Relaxed point defects in BaThV2O8 (I-4m2)

Each is one defect in a periodic cell, named by the atoms that it adds and removes. Nearby atoms may have rearranged, and its site needn't be the most stable one. Unless it was free, the lattice is the bulk crystal's, which may come from another functional.

O in place of one Ba atom (Ba3O33Th4V8, charge -4), loosely relaxed in r2SCAN:
48
Lattice="0 7.5777 -6.5676 7.5777 0 -6.5676 -7.5777 0 -6.5676" pbc="T T T"
O 0.134 7.411 -18.282
O -0.173 5.502 -16.745
O 1.507 7.572 -15.672
V 0.016 3.561 -14.696
O -3.729 5.219 -14.183
O 3.747 5.237 -14.193
O -0.032 4.937 -13.608
O 0.087 2.43 -13.413
Ba -0.015 7.544 -13.371
O -2.39 3.774 -12.169
O 2.424 3.804 -12.158
Th 0.016 3.764 -11.447
O 0.008 6.194 -10.957
O -3.824 1.308 -10.498
O 3.766 1.31 -10.48
O -3.79 6.332 -10.492
O 3.734 6.332 -10.508
O -0.129 1.892 -10.285
V -0.013 0.086 -10.135
Ba -3.773 3.818 -9.885
Ba 3.855 3.837 -9.887
V -0.007 7.576 -9.899
O 1.321 4.037 -9.323
O -1.279 4.166 -9.281
O 6.269 3.251 -9.163
O -6.255 3.406 -9.243
O -1.6 -0.001 -9.065
O -1.495 7.572 -9.006
Th -3.777 0.03 -8.374
Th 3.798 0.031 -8.373
V 0.023 3.947 -8.166
O -3.729 2.417 -7.617
O 3.727 2.401 -7.62
O -0.025 2.581 -7.113
O 0.076 5.116 -6.941
V -3.777 3.827 -6.619
V 3.797 3.808 -6.616
O -5.018 0.034 -6.262
O 2.503 0.037 -6.27
O -2.505 0.041 -6.213
O 5.027 0.034 -6.228
O -2.385 3.842 -5.612
O 2.418 3.837 -5.593
V -3.809 0.036 -5.091
V 3.775 0.034 -5.1
Th 0.007 3.874 -4.829
O 0.001 1.355 -4.402
O 1.461 0.005 -2.431

O in place of one Ba atom (Ba3O33Th4V8, charge +1, atomic moments summing to 0.9 μB), loosely relaxed in r2SCAN:
48
Lattice="0 7.5777 -6.5676 7.5777 0 -6.5676 -7.5777 0 -6.5676" pbc="T T T"
O -0.209 6.129 -17.471
V -0.105 7.535 -16.514
O 1.353 7.571 -15.504
O -1.405 7.549 -15.38
V -0.109 3.708 -14.817
O -3.769 5.234 -14.099
O 3.647 5.309 -14.134
O -0.018 2.393 -13.713
O -0.175 4.931 -13.578
V 3.699 3.87 -13.149
Ba 0.102 7.504 -13.048
O 5.379 7.506 -13.007
O 2.287 3.823 -12.157
O -2.465 3.69 -12.134
Th -0.084 3.563 -11.549
O -0.269 1.318 -10.964
O 0.064 6.168 -10.634
O 4.055 6.395 -10.376
O -3.554 1.319 -10.32
O 3.761 1.32 -10.29
O -3.693 6.404 -10.278
Ba -3.902 3.862 -9.852
Ba 3.666 3.875 -9.857
V 0.224 7.531 -9.657
O 1.152 3.556 -9.42
O 6.212 3.654 -9.418
O -1.35 3.765 -9.431
O -6.438 3.869 -9.427
O 1.703 7.539 -8.868
O -1.296 7.572 -8.385
Th 3.528 0.058 -8.318
V -0.102 3.728 -8.241
Th -3.691 0.057 -8.054
O -3.817 2.438 -7.558
O 3.709 2.36 -7.587
O -0.029 5.059 -7.179
O 6.568 0.114 -7.036
O -0.162 2.522 -6.979
V 3.727 3.781 -6.582
O -5.019 0.018 -6.03
O -2.46 0.11 -6.049
O 2.841 0.09 -5.946
O 2.305 3.8 -5.603
O -2.478 3.921 -5.583
Th -0.09 3.911 -5.012
V -3.76 0.071 -4.919
V 4.152 0.092 -4.86
O 0.076 1.295 -4.09

O in place of one Ba atom (Ba3O33Th4V8, charge -1, atomic moments summing to 0.9 μB), loosely relaxed in r2SCAN:
48
Lattice="0 7.5777 -6.5676 7.5777 0 -6.5676 -7.5777 0 -6.5676" pbc="T T T"
O 0.08 6.107 -17.429
V 0.072 7.571 -16.516
O -1.319 7.57 -15.51
V -0.027 3.725 -14.792
O 3.81 5.272 -14.177
O -3.823 5.183 -14.129
O 0.015 2.454 -13.678
O -0.065 4.986 -13.599
V 3.78 3.853 -13.175
Ba 0.094 7.563 -13.12
O 2.811 7.551 -12.638
O -2.41 3.719 -12.169
O 2.372 3.871 -12.18
O 5.64 6.895 -12.247
Th -0.014 3.665 -11.529
O 0.032 1.426 -10.906
O 0.006 6.192 -10.778
O 3.799 1.285 -10.408
O -3.802 6.332 -10.408
O -3.716 1.275 -10.323
O 3.777 6.354 -10.265
Ba -3.816 3.816 -9.88
Ba 3.759 3.811 -9.878
O 6.292 3.735 -9.417
O -6.336 3.784 -9.398
O -1.285 3.802 -9.42
O 1.236 3.768 -9.402
O 1.493 0.024 -8.897
O -1.509 7.568 -8.84
Th 3.833 0.025 -8.403
Th -3.949 0.011 -8.177
V -0.031 3.828 -8.225
O 3.769 2.346 -7.618
O -3.808 2.425 -7.575
O -0.003 5.103 -7.115
O -0.05 2.568 -7.029
V 3.764 3.75 -6.6
O -2.565 0.006 -6.195
O -5.114 0.026 -6.09
O 5.43 0.59 -6.108
O 2.362 3.727 -5.597
O -2.403 3.865 -5.596
V -3.818 0.019 -5.014
Th -0.01 3.877 -4.957
V 3.99 0.01 -4.859
O -0.009 1.378 -4.227
V -0.017 0 -3.174
O 1.448 0.024 -2.252

O in place of one Ba atom (Ba3O33Th4V8, charge -3, atomic moments summing to 0.9 μB), loosely relaxed in r2SCAN:
48
Lattice="0 7.5777 -6.5676 7.5777 0 -6.5676 -7.5777 0 -6.5676" pbc="T T T"
O 0.134 7.198 -18.263
O -0.218 5.648 -16.907
O 1.416 7.57 -15.596
V 0.029 3.585 -14.741
O -3.759 5.242 -14.183
O 3.784 5.245 -14.186
O -0.011 4.944 -13.648
O 0.078 2.42 -13.502
Ba -0.02 7.535 -13.28
O -2.379 3.813 -12.186
O 2.417 3.824 -12.175
Th 0.02 3.767 -11.496
O 0.008 6.183 -10.903
O -0.092 1.75 -10.53
O 3.751 6.358 -10.457
O -3.806 1.319 -10.442
O 3.75 1.319 -10.419
O -3.824 6.357 -10.441
V -0.042 0.052 -10.036
Ba -3.769 3.839 -9.901
Ba 3.847 3.853 -9.897
V -0.004 7.574 -9.853
O 1.308 3.933 -9.365
O 6.306 3.4 -9.277
O -6.268 3.526 -9.328
O -1.26 4.011 -9.347
O -1.533 0.018 -8.986
Th -3.823 0.047 -8.314
Th 3.84 0.046 -8.315
V 0.025 3.885 -8.2
O -3.755 2.426 -7.626
O 3.769 2.421 -7.622
O -0.004 2.552 -7.098
O 0.053 5.083 -7.008
V -3.771 3.829 -6.622
V 3.798 3.827 -6.62
O -5.042 0.078 -6.217
O -2.533 0.053 -6.173
O 2.523 0.057 -6.234
O 5.04 0.055 -6.189
O -2.371 3.811 -5.621
O 2.406 3.826 -5.609
V 3.789 0.055 -5.055
V -3.831 0.058 -5.042
Th 0.009 3.819 -4.91
O 0.003 1.36 -4.355
O -1.487 0.001 -2.39
O 1.46 0.011 -2.383

O in place of one Th atom (Ba4O33Th3V8, charge -2), loosely relaxed in r2SCAN:
48
Lattice="0 7.5777 -6.5676 7.5777 0 -6.5676 -7.5777 0 -6.5676" pbc="T T T"
O 0.037 6.074 -17.367
V 0.206 7.393 -16.256
O 1.65 7.243 -15.263
O -1.244 7.482 -15.267
V -0.314 3.756 -14.824
Th 4.013 7.511 -14.791
O -3.785 5.168 -14.285
O -0.141 2.377 -13.984
O -0.955 5.024 -13.564
Ba 0.214 7.507 -12.968
O -4.814 7.337 -12.636
O 2.742 7.481 -12.632
O 2.384 3.877 -12.515
O -2.453 3.633 -12.377
O -1.309 4.517 -12.29
V 4.014 7.541 -11.497
V -3.563 7.556 -11.496
O 0.352 1.186 -10.59
O 0.265 6.39 -10.632
O -3.614 1.252 -10.371
O -3.358 6.28 -10.378
O 3.801 1.207 -10.317
O 4.076 6.283 -10.333
Ba 3.347 3.756 -10.088
Ba -3.864 3.783 -9.975
O 6.062 3.604 -9.47
O -1.436 3.671 -9.155
O -6.523 4.033 -9.231
O 1.289 4.002 -8.764
Th -3.576 0.044 -8.229
V -0.195 3.802 -8.053
O -3.79 2.315 -7.714
O 3.582 2.335 -7.699
O -3.631 5.233 -7.724
O -0.12 2.503 -6.848
V 3.569 3.779 -6.791
O -0.366 5.067 -6.828
V -3.753 3.782 -6.747
Ba -7.349 0.035 -6.405
O 5.252 0.04 -6.107
O -2.33 0.212 -6.09
O 2.287 3.868 -5.67
O -2.512 3.698 -5.554
Th -0.203 3.78 -4.919
O 0.234 1.52 -4.192
V 0.226 0.154 -3.114
O -1.258 0.087 -2.176
O 1.686 0.113 -2.124

O in place of one Th atom (Ba4O33Th3V8, charge -4, atomic moments summing to 1.7 μB), loosely relaxed in r2SCAN:
48
Lattice="0 7.5777 -6.5676 7.5777 0 -6.5676 -7.5777 0 -6.5676" pbc="T T T"
O 0.023 6.112 -17.347
V 0.014 7.429 -16.229
O -1.467 7.485 -15.281
O 1.483 7.492 -15.27
V 0.036 3.794 -14.907
Th -3.769 7.546 -14.779
Th 3.793 7.54 -14.795
O -3.825 5.224 -14.281
O 0.016 2.402 -13.996
O 0.051 5.192 -14.007
Ba -0.002 0.123 -12.959
Ba 0 7.458 -12.949
O 5.051 7.544 -12.651
O 2.53 7.55 -12.653
O -2.522 7.478 -12.631
O -2.589 3.571 -12.479
O 2.621 3.753 -12.408
V -3.798 7.536 -11.503
V 3.788 7.549 -11.506
O -1.1 4.623 -10.968
O 0.021 1.204 -10.599
O 0.159 6.42 -10.582
O -3.799 1.237 -10.369
O 3.849 1.23 -10.377
O 3.796 6.292 -10.352
O -3.897 6.286 -10.35
Ba -3.616 3.767 -10.067
Ba 3.719 3.757 -10.058
O -6.239 3.78 -9.523
O 6.31 3.804 -9.524
O -1.336 3.634 -8.998
O 1.454 3.828 -8.973
V 0.062 3.762 -8.075
O 3.621 2.252 -7.782
O -3.652 2.274 -7.73
O -3.652 5.23 -7.732
O 0.104 2.473 -6.894
O -0.008 5.084 -6.924
V 3.621 3.718 -6.81
V -3.605 3.75 -6.781
O -5.049 0.012 -6.09
O -2.281 3.748 -5.672
O 2.337 3.792 -5.659
Th 0.035 3.8 -4.921
O 0.014 1.493 -4.208
V 0.048 0.194 -3.076
O -1.452 0.073 -2.166
O 1.51 0.151 -2.109

O in place of one Th atom (Ba4O33Th3V8, charge -3, atomic moments summing to 0.9 μB), loosely relaxed in r2SCAN:
48
Lattice="0 7.5777 -6.5676 7.5777 0 -6.5676 -7.5777 0 -6.5676" pbc="T T T"
O -0.016 6.204 -17.337
V -0.005 7.481 -16.182
O -1.454 7.412 -15.198
O 1.436 7.382 -15.194
V 0.02 3.877 -14.905
Th -3.818 7.399 -14.733
Th 3.793 7.402 -14.731
O 0.056 2.4 -14.239
O -3.722 5.086 -14.207
O 3.818 5.088 -14.205
O -0.73 5.078 -13.49
O 0.632 5.15 -13.525
Ba -0.011 0.28 -12.89
O -5.076 7.308 -12.603
O 2.51 7.369 -12.591
O 5.043 7.425 -12.599
O -2.547 7.481 -12.583
O -2.541 3.465 -12.345
O 2.562 3.52 -12.344
V 3.776 7.395 -11.451
V -3.815 7.391 -11.448
O -0.033 6.534 -10.633
O 0.019 1.312 -10.472
O -3.842 1.086 -10.316
O 3.681 1.081 -10.313
O -3.737 6.147 -10.283
O 3.826 6.147 -10.286
Ba -3.638 3.607 -9.967
Ba 3.661 3.607 -9.967
O 6.301 3.968 -9.455
O -6.262 4.019 -9.448
O 1.382 4.154 -9.058
O -1.352 3.97 -9.038
V 0.023 4.023 -8.118
O -3.634 2.153 -7.679
O 3.579 2.159 -7.671
O 0.096 2.692 -6.951
O -0.047 5.265 -6.858
V -3.651 3.613 -6.697
V 3.677 3.621 -6.696
Ba -0.017 0.199 -6.358
O -2.317 3.67 -5.588
O 2.357 3.765 -5.58
Th 0.018 3.932 -4.961
O 0.024 1.635 -4.128
V -0.007 0.247 -3.056
O 1.457 0.093 -2.092
O -1.487 0.154 -2.101

O in place of one Th atom (Ba4O33Th3V8, charge -5, atomic moments summing to 0.8 μB), loosely relaxed in r2SCAN:
48
Lattice="0 7.5777 -6.5676 7.5777 0 -6.5676 -7.5777 0 -6.5676" pbc="T T T"
O 0.008 6.096 -17.327
V 0.008 7.375 -16.165
O -1.48 7.442 -15.234
O 1.488 7.437 -15.22
V 0.004 3.791 -14.942
Th -3.787 7.571 -14.761
Th 3.795 7.574 -14.797
O 0.01 2.348 -14.119
O 0.017 5.173 -14.019
Ba 0.009 0.191 -12.892
Ba -0.01 7.402 -12.894
O -5.053 7.576 -12.657
O -2.524 7.571 -12.657
O 5.056 7.561 -12.639
O -2.657 3.786 -12.495
O 2.621 3.778 -12.486
O -0.056 3.741 -11.464
V -3.788 7.572 -11.497
V 3.79 7.572 -11.497
O 0.016 1.164 -10.506
O 0.019 6.429 -10.515
O -3.796 1.26 -10.355
O 3.801 6.306 -10.356
O 3.787 1.259 -10.338
O -3.785 6.308 -10.337
Ba -3.588 3.793 -10.107
Ba 3.593 3.773 -10.103
O -6.256 3.807 -9.538
O 6.254 3.815 -9.53
O -1.388 3.778 -8.936
O 1.449 3.789 -8.845
V 0.002 3.789 -8.026
O -3.652 2.301 -7.769
O 3.656 2.29 -7.758
O -3.656 5.269 -7.758
O 3.656 5.277 -7.769
O -0.016 2.468 -6.869
O -0.026 5.115 -6.874
V -3.588 3.783 -6.826
V 3.555 3.786 -6.836
O 2.524 0.007 -6.072
O -2.311 3.782 -5.659
O 2.284 3.793 -5.661
Th -0.009 3.795 -4.92
O -0.006 1.495 -4.187
V 0.006 0.211 -3.027
O -1.483 0.118 -2.095
O 1.496 0.126 -2.099

O in place of one V atom (Ba4O33Th4V7, charge +1), loosely relaxed in r2SCAN:
48
Lattice="0 7.5777 -6.5676 7.5777 0 -6.5676 -7.5777 0 -6.5676" pbc="T T T"
O 0.037 6.092 -17.429
V 0.028 7.569 -16.486
V 0.012 3.723 -14.799
O -3.83 5.259 -14.071
O 3.812 5.291 -14.105
O -0.007 5.022 -13.681
O 0.009 2.465 -13.637
V -3.805 3.849 -13.073
V 3.786 3.897 -13.07
O -2.352 3.842 -12.094
O 2.315 3.861 -12.126
O 5.112 3.981 -11.992
Th 0.008 3.784 -11.664
O 0.023 1.318 -11.011
O -0.042 6.119 -10.915
O -3.761 1.338 -10.298
O 3.846 1.33 -10.323
O -3.798 6.38 -10.328
O 3.817 6.399 -10.308
V 0.005 7.532 -9.908
Ba -3.647 3.863 -9.778
Ba 3.635 3.866 -9.776
O -6.276 3.725 -9.362
O 0.927 3.696 -9.393
O 6.31 3.716 -9.371
O -0.206 3.016 -9.283
O -1.383 0.031 -8.919
O 1.439 0.059 -8.912
O -1.395 7.545 -8.895
O 1.42 7.516 -8.916
Th -3.759 0.075 -8.2
Th 3.807 0.072 -8.211
O -0.926 3.732 -7.573
O 3.763 2.45 -7.512
O -3.705 2.478 -7.493
O -0.067 4.722 -7.281
O -0.589 2.614 -6.836
Ba 0.022 0.041 -6.638
Ba 0.026 7.401 -6.64
O -2.515 0.02 -6.101
O -5.028 0.106 -6.11
O 2.556 0.076 -6.084
O 5.074 0.076 -6.094
O 2.378 3.831 -5.486
V -3.772 0.068 -4.928
V 3.819 0.079 -4.915
Th 0.014 3.763 -4.789
O 0.026 1.398 -4.311

O in place of one V atom (Ba4O33Th4V7, charge +3), loosely relaxed in r2SCAN:
48
Lattice="0 7.5777 -6.5676 7.5777 0 -6.5676 -7.5777 0 -6.5676" pbc="T T T"
O 0.029 6.359 -16.785
O -1.123 6.975 -16.771
O -1.645 7.118 -15.548
V 0.229 4.016 -14.859
Th -4.164 7.354 -14.77
Th 3.837 7.343 -14.642
O -3.663 5.084 -14.19
O 0.342 5.317 -13.698
O 0.158 2.788 -13.649
V -3.587 3.689 -13.156
Ba -0.206 0.303 -12.946
O 2.357 7.464 -12.792
O -5.308 7.102 -12.626
O 4.882 7.257 -12.555
O -2.782 7.541 -12.544
O -2.139 3.779 -12.195
O 2.515 3.678 -12.123
Th 0.233 4.234 -11.601
V -4.073 7.341 -11.462
V 3.512 7.365 -11.487
O -0.11 6.435 -10.937
O -3.983 1.034 -10.325
O 3.148 1.081 -10.305
O 3.362 6.117 -10.33
O -3.862 6.175 -10.23
Ba -3.541 3.564 -9.874
Ba 4.01 3.563 -9.868
O 0.431 1.398 -9.85
O 1.271 0.513 -9.66
O -6.121 3.886 -9.479
O -1.009 3.947 -9.47
O 6.537 4.08 -9.461
O 1.473 4.199 -9.428
V 0.214 4.062 -8.27
O -3.785 2.137 -7.556
O -3.683 5.009 -7.588
O 3.98 2.218 -7.515
O 0.336 2.732 -7.161
O 0.072 5.254 -7.005
Ba -0.254 0.264 -6.745
V -3.68 3.586 -6.59
O -2.221 3.577 -5.654
O 2.587 3.728 -5.579
Th 0.234 3.798 -5.043
O -0.085 1.584 -4.316
V -0.16 0.199 -3.287
O -1.575 0.182 -2.278
O 1.173 0.134 -2.203

O in place of one V atom (Ba4O33Th4V7, charge -1), loosely relaxed in r2SCAN:
48
Lattice="0 7.5777 -6.5676 7.5777 0 -6.5676 -7.5777 0 -6.5676" pbc="T T T"
O 0.002 6.171 -17.361
V -0.051 3.783 -14.871
Th -3.771 7.569 -14.768
O -3.902 5.219 -14.114
O 3.889 5.214 -14.108
O -0.048 2.486 -13.746
O -0.048 5.082 -13.748
V 3.81 3.79 -13.107
O -2.509 7.515 -12.65
O 2.555 7.49 -12.642
O -2.393 3.791 -12.208
O 2.328 3.791 -12.224
O -5.116 3.796 -11.976
O 5.049 3.793 -11.945
Th -0.032 3.786 -11.705
V 3.814 7.559 -11.477
O 0.024 1.333 -10.96
O 0.029 6.242 -10.956
O -3.83 1.25 -10.32
O 3.87 1.283 -10.316
O -3.827 6.326 -10.317
O 3.874 6.293 -10.315
V 0.016 0.037 -9.857
V 0.015 7.541 -9.856
Ba -3.494 3.788 -9.804
Ba 3.34 3.788 -9.783
O -0.841 3.783 -9.669
O 0.641 3.787 -9.588
O -6.311 3.786 -9.399
O 6.213 3.785 -9.392
O -1.421 0.086 -8.863
O 1.459 0.066 -8.872
O -1.421 7.491 -8.861
O 1.459 7.517 -8.871
Th 3.808 0.01 -8.2
O -3.688 2.364 -7.537
O 3.674 2.361 -7.542
O -0.561 3.781 -7.177
O 0.266 2.616 -6.889
O 0.263 4.952 -6.912
Ba 0.024 0.1 -6.6
Ba 0.025 7.469 -6.601
V 3.723 3.791 -6.544
O -5.023 0.083 -6.075
O 5.069 0.059 -6.083
V -3.764 0.016 -4.91
Th -0.022 3.79 -4.881
O -0.003 1.405 -4.227

O in place of one V atom (Ba4O33Th4V7, charge -3), loosely relaxed in r2SCAN:
48
Lattice="0 7.5777 -6.5676 7.5777 0 -6.5676 -7.5777 0 -6.5676" pbc="T T T"
O -0.656 5.897 -17.323
O -1.322 7.095 -16.851
O -1.575 7.012 -15.439
O 2.04 7.413 -15.321
V -0.101 3.854 -14.817
Th -3.811 7.429 -14.779
Th 3.971 7.463 -14.805
O -3.867 5.093 -14.168
O 3.785 5.07 -14.158
O 0.129 2.568 -13.762
O -0.245 5.118 -13.659
O -2.334 7.523 -12.832
Ba 0.14 0.217 -12.698
O 5.148 7.356 -12.69
O -4.876 7.327 -12.58
O 2.321 3.83 -12.162
O -2.505 3.717 -12.136
V -3.491 7.433 -11.55
Th -0.101 3.988 -11.471
V 3.949 7.456 -11.441
O 0.032 2.075 -10.937
O 0.122 6.4 -10.908
O 4.092 1.165 -10.473
O -3.322 6.161 -10.437
O -3.541 1.14 -10.255
O 3.66 6.186 -10.308
Ba 3.634 3.626 -9.858
Ba -3.909 3.667 -9.855
O 6.19 3.568 -9.351
O -6.435 4.008 -9.444
O -1.396 4.179 -9.285
O 1.188 4.14 -9.24
V -0.12 4.062 -8.162
O 3.724 2.304 -7.555
O -3.894 2.27 -7.547
O -0.182 2.697 -7.101
Ba 0.245 0.12 -6.965
O -0.069 5.243 -6.91
V -3.858 3.702 -6.573
V 3.69 3.709 -6.572
O 2.622 0.056 -5.89
O 2.272 3.737 -5.581
O -2.476 3.683 -5.542
Th -0.158 3.821 -4.915
O 0.13 1.551 -4.348
V 0.149 0.167 -3.29
O -1.194 0.142 -2.247
O 1.526 0.128 -2.218

O in place of one V atom (Ba4O33Th4V7, charge +2, atomic moments summing to 2.5 μB), loosely relaxed in r2SCAN:
48
Lattice="0 7.5777 -6.5676 7.5777 0 -6.5676 -7.5777 0 -6.5676" pbc="T T T"
O -0.25 6.105 -17.098
O -1.54 6.27 -16.721
O -1.681 7.065 -15.635
V 0.245 3.777 -14.778
Th -4.124 7.506 -14.71
Th 3.879 7.531 -14.682
O -3.755 5.201 -14.153
O 0.265 5.159 -13.712
O 0.252 2.63 -13.464
V -3.629 3.791 -13.144
Ba -0.21 0.094 -12.956
O -5.25 7.5 -12.564
O -2.71 7.523 -12.607
O 4.852 7.424 -12.525
O -2.175 3.872 -12.2
O 2.576 3.793 -12.134
Th 0.242 4.139 -11.577
V 3.465 7.523 -11.484
V -3.952 7.521 -11.421
O -0.064 6.33 -10.931
O 3.277 6.265 -10.351
O -4.007 1.177 -10.301
O 3.611 1.211 -10.254
O 0.364 1.466 -10.336
O -3.951 6.291 -10.213
Ba -3.545 3.715 -9.877
Ba 4.029 3.761 -9.86
O 1.052 0.822 -9.559
O -6.119 3.738 -9.422
O -1.004 3.842 -9.449
O 1.472 4.069 -9.426
O 6.537 3.673 -9.31
V 0.23 3.948 -8.252
O -3.683 2.28 -7.558
O -3.604 5.134 -7.572
O 3.964 2.346 -7.535
O 0.327 2.603 -7.173
O 0.14 5.138 -6.994
Ba -0.248 0.11 -6.786
V -3.603 3.717 -6.578
O 2.349 0.03 -6.269
O -2.156 3.694 -5.611
O 2.551 3.763 -5.554
Th 0.217 3.696 -4.984
O -0.06 1.457 -4.359
V -0.116 0.108 -3.297
O -1.508 0.079 -2.26
O 1.208 0.1 -2.204

O in place of one V atom (Ba4O33Th4V7, charge -2, atomic moments summing to 0.9 μB), loosely relaxed in r2SCAN:
48
Lattice="0 7.5777 -6.5676 7.5777 0 -6.5676 -7.5777 0 -6.5676" pbc="T T T"
O -0.215 6.175 -17.137
O -1.135 7.081 -16.754
O -1.444 6.986 -15.437
V -0.127 3.944 -14.857
Th -3.84 7.395 -14.75
Th 3.965 7.415 -14.802
O 3.683 5.03 -14.158
O -0.065 2.619 -13.826
O -0.14 5.18 -13.671
O -2.344 7.412 -12.863
Ba 0.145 0.275 -12.818
O 5.172 7.235 -12.609
O -4.887 7.368 -12.591
O 2.278 3.706 -12.164
O -2.523 3.78 -12.132
V -3.49 7.402 -11.556
Th -0.144 3.98 -11.493
V 3.933 7.408 -11.434
O -0.161 2.047 -10.973
O 0.115 6.404 -10.908
O -3.399 6.133 -10.431
O 3.706 6.134 -10.29
O -3.483 1.072 -10.228
Ba 3.584 3.55 -9.852
Ba -3.912 3.607 -9.859
O -6.444 3.949 -9.478
O 6.162 3.84 -9.445
O -1.431 4.263 -9.265
O 1.146 4.138 -9.249
O 2.043 0 -8.754
V -0.152 4.103 -8.162
O 3.667 5.069 -7.617
O -3.869 2.227 -7.543
O 3.812 2.273 -7.527
O -0.239 2.718 -7.115
Ba 0.267 0.172 -6.91
O -0.074 5.247 -6.854
V -3.89 3.662 -6.57
V 3.682 3.691 -6.575
O 2.62 0.042 -5.891
O 2.248 3.659 -5.596
O -2.496 3.724 -5.542
Th -0.161 3.771 -4.956
O 0.068 1.552 -4.363
O -3.38 1.135 -3.924
V 0.131 0.162 -3.297
O -1.192 0.105 -2.238
O 1.527 0.148 -2.24

Ba in place of one O atom (Ba5O31Th4V8, charge +2), loosely relaxed in r2SCAN:
48
Lattice="0 7.5777 -6.5676 7.5777 0 -6.5676 -7.5777 0 -6.5676" pbc="T T T"
O -0.576 5.978 -17.602
V -1.507 7.529 -17.169
Ba 1.244 6.602 -15.973
O -1.551 7.571 -15.39
V -0.06 3.637 -14.858
O 3.759 5.269 -14.092
O -3.854 5.363 -14.038
O -0.125 5.052 -13.923
O 0.066 2.447 -13.611
V -3.787 3.929 -13.056
V 3.705 3.863 -13.101
Ba -7.238 7.411 -13.147
Ba 0.088 7.513 -13.081
O -2.406 7.564 -12.518
O -2.354 3.943 -12.073
O 2.278 3.872 -12.116
Th -0.041 3.622 -11.501
O -0.422 1.293 -10.927
O 0.222 6.041 -10.872
O 4.058 6.405 -10.291
O -4.017 1.353 -10.227
O 4.199 1.393 -10.097
O -3.801 6.486 -10.061
V 0.257 7.43 -9.856
Ba -3.757 3.841 -9.8
Ba 3.686 3.936 -9.782
O -6.407 3.954 -9.498
O 1.212 3.279 -9.405
O 6.259 3.446 -9.423
O -1.239 3.86 -9.415
O -1.103 7.436 -8.783
O 1.653 7.418 -8.848
V -0.019 3.596 -8.247
Th -3.705 0.101 -8.021
Th 4.357 0.206 -7.958
O -3.858 2.433 -7.518
O 3.901 2.522 -7.479
O 0.179 4.872 -7.123
O -0.293 2.388 -7.041
O 2.754 0.077 -6.366
O 5.312 0.096 -5.9
O -4.939 0.305 -5.659
O -2.474 3.81 -5.527
O 2.371 3.872 -5.521
Th -0.172 3.653 -5.012
V 3.782 0.131 -4.811
V -3.559 0.153 -4.69
O 0.2 1.267 -4.264

Ba in place of one O atom (Ba5O31Th4V8, charge +3, atomic moments summing to 0.9 μB), loosely relaxed in r2SCAN:
48
Lattice="0 7.5777 -6.5676 7.5777 0 -6.5676 -7.5777 0 -6.5676" pbc="T T T"
O -0.561 5.91 -17.541
V -1.429 7.48 -17.079
Ba 1.304 6.405 -15.915
O -1.586 7.493 -15.338
V -0.047 3.506 -14.853
O 3.766 5.371 -14.079
O -3.843 5.474 -14.019
O -0.099 4.909 -13.887
O 0.064 2.316 -13.593
V 3.72 3.944 -13.105
V -3.775 4.02 -13.054
Ba -0.017 7.378 -13.067
O 2.298 3.93 -12.117
O -5.174 3.981 -12.062
O -2.331 3.977 -12.096
Th 0.01 3.546 -11.519
O -0.282 1.148 -10.88
O 0.221 5.978 -10.832
O 4.054 6.535 -10.401
O -4.058 1.456 -10.348
O 4.191 1.512 -10.115
O -3.807 6.622 -10.067
Ba -3.686 3.935 -9.809
Ba 3.703 4.051 -9.779
V 0.244 7.38 -9.846
O -6.398 3.823 -9.495
O 1.26 3.167 -9.417
O 6.256 3.331 -9.404
O -1.196 3.706 -9.446
O -1.125 7.425 -8.755
O 1.651 7.394 -8.849
V 0.015 3.457 -8.263
Th -3.767 0.211 -8.013
Th 4.388 0.389 -8.048
O -3.857 2.518 -7.547
O 3.873 2.597 -7.487
O 0.199 4.747 -7.148
O -0.271 2.274 -7.029
Ba 0.313 7.255 -6.558
O 2.68 0.136 -6.346
O -2.469 0.12 -5.967
O 5.226 0.306 -5.781
O -5.005 0.414 -5.685
O -2.46 3.846 -5.536
Th -0.163 3.572 -5.012
V 3.665 0.226 -4.915
V -3.621 0.281 -4.719
O 0.204 1.186 -4.279

Th in place of one O atom (Ba4O31Th5V8, charge +2), loosely relaxed in r2SCAN:
48
Lattice="0 7.5777 -6.5676 7.5777 0 -6.5676 -7.5777 0 -6.5676" pbc="T T T"
O 0.212 6.16 -17.698
V 0.022 7.447 -16.5
O -1.504 7.379 -15.657
O 1.271 7.378 -15.325
V 0.273 3.693 -14.75
O 3.798 5.346 -14.158
O -3.709 5.42 -14.025
O 0.565 2.461 -13.591
O 0.169 4.945 -13.6
V 3.886 3.938 -13.156
V -3.452 3.702 -13.118
Ba -0.318 7.367 -13.071
Th -5.596 5.887 -12.889
O 4.593 7.344 -12.624
O -2.016 3.741 -12.145
O 2.562 3.918 -12.046
Th 0.299 3.714 -11.427
O -4.237 6.428 -10.961
O 0.127 1.353 -10.801
O 0.139 5.971 -10.72
O -3.806 1.497 -10.48
O 3.177 6.582 -10.315
O 3.59 1.436 -10.119
Ba -3.582 4.08 -9.915
Ba 3.998 4.063 -9.78
V 0.072 7.325 -9.652
O -6.174 3.861 -9.47
O -1.106 3.543 -9.379
O 6.504 3.463 -9.272
O 1.447 3.677 -9.134
O -1.488 7.356 -8.95
Th -3.699 0.372 -8.454
O 1.31 7.29 -8.32
Th 3.479 0.113 -8.182
V 0.061 3.593 -8.144
O -3.816 2.622 -7.702
O 4.046 2.299 -7.554
O 0.014 4.95 -7.007
O 0.017 2.355 -6.936
Ba 6.873 0.371 -6.536
O -2.794 0.525 -6.373
O 2.176 0.402 -6.201
O -2.266 3.796 -5.588
O 2.439 3.823 -5.614
V 3.354 0.184 -4.976
V -3.709 0.404 -4.9
Th 0.016 3.417 -4.82
O 0.203 1.164 -4.079
